Relaxed structures from a DFT study of these cases:
- a single Rh adatom on TiN(111), with a full layer of F in the places of the next N
- a 2-atom Rh cluster on TiN(111), with a full layer of F in the places of the next N
- a 3-atom Rh cluster on TiN(111), with a full layer of F in the places of the next N

They can include metastable forms and reference structures, such as a clean host or a free molecule. Learned potentials proposed many of the starting structures, and made any amorphous part.

A slab (F12N36O12Rh3Ti48), relaxed in RPBE with the first 48 atoms held:
111
Lattice="10.3475 0 0 -5.1737 8.9612 0 0 0 27.9" pbc="T T F"
O 1.725 0 2
O 6.898 0 2
O -0.862 1.494 2
O 4.311 1.494 2
O 1.725 2.987 2
O 6.898 2.987 2
O -0.862 4.481 2
O 4.311 4.481 2
O -3.449 5.974 2
O 1.725 5.974 2
O -0.862 7.468 2
O 4.311 7.468 2
Ti 3.449 0 2.95
Ti 8.623 0 2.95
Ti 0.862 1.494 2.95
Ti 6.036 1.494 2.95
Ti -1.725 2.987 2.95
Ti 3.449 2.987 2.95
Ti 0.862 4.481 2.95
Ti 6.036 4.481 2.95
Ti -1.725 5.974 2.95
Ti 3.449 5.974 2.95
Ti -4.312 7.468 2.95
Ti 0.862 7.468 2.95
N 0 0 4.17
N 5.174 0 4.17
N 2.587 1.494 4.17
N 7.761 1.494 4.17
N 0 2.987 4.17
N 5.174 2.987 4.17
N -2.587 4.481 4.17
N 2.587 4.481 4.17
N 0 5.974 4.17
N 5.174 5.974 4.17
N -2.587 7.468 4.17
N 2.587 7.468 4.17
Ti 1.725 0 5.389
Ti 6.898 0 5.389
Ti -0.862 1.494 5.389
Ti 4.311 1.494 5.389
Ti 1.725 2.987 5.389
Ti 6.898 2.987 5.389
Ti -0.862 4.481 5.389
Ti 4.311 4.481 5.389
Ti -3.449 5.974 5.389
Ti 1.725 5.974 5.389
Ti -0.862 7.468 5.389
Ti 4.311 7.468 5.389
N 3.448 5.975 6.647
N 3.449 0 6.652
N 8.627 0.002 6.655
N 0.859 1.498 6.655
N 6.041 1.494 6.655
N -1.725 2.988 6.659
N 3.444 2.992 6.653
N 0.859 4.484 6.655
N 6.035 4.477 6.655
N -1.727 5.969 6.655
N 0.868 7.47 6.654
N 6.034 7.461 6.653
Ti 5.178 0.004 7.892
Ti 2.582 1.495 7.889
Ti 7.763 1.481 7.887
Ti 0.012 2.996 7.888
Ti 5.149 2.972 7.893
Ti 2.569 4.489 7.902
Ti 7.746 4.487 7.889
Ti -0.003 6.003 7.892
Ti 5.173 5.956 7.901
Ti -2.587 7.462 7.89
Ti 2.602 7.479 7.903
Ti -5.149 8.949 7.893
N -0.862 1.497 9.1
N 6.9 2.985 9.099
N -0.866 4.481 9.099
N 4.356 4.468 9.143
N 1.691 5.943 9.144
N 4.299 7.513 9.144
N 1.684 0.038 9.164
N 4.363 1.51 9.164
N 1.734 2.975 9.211
N -3.443 5.989 9.212
N -0.874 7.416 9.166
N 1.708 8.958 9.215
Ti 3.448 0.001 10.146
Ti 3.45 5.973 10.203
Ti -1.725 2.989 10.268
Ti 3.497 3.062 10.338
Ti 0.903 7.383 10.348
Ti 5.946 7.47 10.337
Ti 8.571 0.05 10.391
Ti 0.762 1.528 10.418
Ti 6.113 1.564 10.419
Ti 0.846 4.413 10.389
Ti 6.104 4.5 10.39
Ti -1.7 5.875 10.421
F 5.034 0.018 11.413
F 2.644 1.365 11.415
F -2.511 7.584 11.414
F -0.953 1.686 11.607
F 7.105 2.972 11.606
F -0.978 4.314 11.606
F -4.625 8.862 11.747
F 4.807 2.557 11.752
F -0.203 6.52 11.763
F 7.308 0.496 11.976
F 1.09 3.092 11.972
F 7.12 5.373 11.974
Rh 2.669 4.638 12.178
Rh 4.992 5.973 12.178
Rh 2.672 7.314 12.178

A slab (F12N36O12Rh3Ti48), relaxed in PBEsol with the first 48 atoms held:
111
Lattice="10.3475 0 0 -5.1737 8.9612 0 0 0 27.9" pbc="T T F"
O 1.725 0 2
O 6.898 0 2
O -0.862 1.494 2
O 4.311 1.494 2
O 1.725 2.987 2
O 6.898 2.987 2
O -0.862 4.481 2
O 4.311 4.481 2
O -3.449 5.974 2
O 1.725 5.974 2
O -0.862 7.468 2
O 4.311 7.468 2
Ti 3.449 0 2.95
Ti 8.623 0 2.95
Ti 0.862 1.494 2.95
Ti 6.036 1.494 2.95
Ti -1.725 2.987 2.95
Ti 3.449 2.987 2.95
Ti 0.862 4.481 2.95
Ti 6.036 4.481 2.95
Ti -1.725 5.974 2.95
Ti 3.449 5.974 2.95
Ti -4.312 7.468 2.95
Ti 0.862 7.468 2.95
N 0 0 4.17
N 5.174 0 4.17
N 2.587 1.494 4.17
N 7.761 1.494 4.17
N 0 2.987 4.17
N 5.174 2.987 4.17
N -2.587 4.481 4.17
N 2.587 4.481 4.17
N 0 5.974 4.17
N 5.174 5.974 4.17
N -2.587 7.468 4.17
N 2.587 7.468 4.17
Ti 1.725 0 5.389
Ti 6.898 0 5.389
Ti -0.862 1.494 5.389
Ti 4.311 1.494 5.389
Ti 1.725 2.987 5.389
Ti 6.898 2.987 5.389
Ti -0.862 4.481 5.389
Ti 4.311 4.481 5.389
Ti -3.449 5.974 5.389
Ti 1.725 5.974 5.389
Ti -0.862 7.468 5.389
Ti 4.311 7.468 5.389
N 3.449 0 6.607
N 8.629 0.003 6.609
N 0.86 1.499 6.61
N 6.041 1.493 6.609
N -1.724 2.988 6.612
N 3.445 2.99 6.606
N 0.857 4.484 6.609
N 6.036 4.474 6.609
N -1.728 5.97 6.609
N 3.449 5.974 6.597
N 0.867 7.47 6.605
N 6.036 7.463 6.606
Ti 5.176 0.002 7.813
Ti 2.583 1.496 7.814
Ti 7.759 1.48 7.812
Ti 0.011 2.995 7.814
Ti 5.155 2.971 7.817
Ti 2.57 4.483 7.82
Ti 7.751 4.486 7.813
Ti -0.005 5.999 7.817
Ti 5.181 5.958 7.819
Ti -2.586 7.464 7.814
Ti 2.596 7.482 7.819
Ti -5.15 8.955 7.817
N -0.86 1.5 8.991
N 6.902 2.981 8.992
N -0.868 4.48 8.994
N 4.359 4.463 9.034
N 1.685 5.942 9.033
N 4.304 7.518 9.033
N 1.686 0.039 9.062
N 6.892 0.003 9.097
N 4.365 1.508 9.062
N 1.728 2.981 9.102
N -3.446 5.98 9.1
N -0.876 7.413 9.061
Ti 3.448 5.976 10.043
Ti -1.723 8.96 10.027
Ti 8.622 2.985 10.139
Ti 8.588 0.057 10.239
Ti 3.481 3.062 10.196
Ti 0.83 4.426 10.247
Ti 6.101 4.481 10.241
Ti 0.913 7.407 10.19
Ti 5.955 7.459 10.197
Ti 0.771 1.533 10.276
Ti 6.119 1.552 10.276
Ti -1.719 5.869 10.276
F 5.052 0.002 11.255
F 2.641 1.383 11.254
F -2.512 7.567 11.255
F -0.94 1.684 11.442
F 7.105 2.957 11.444
F -0.999 4.31 11.448
F 4.827 2.554 11.545
F -0.185 6.471 11.534
F -4.62 8.876 11.548
F 7.323 0.469 11.771
F 1.107 3.124 11.777
F 7.092 5.369 11.774
Rh 2.68 4.646 11.971
Rh 4.987 5.967 11.974
Rh 2.694 7.309 11.97
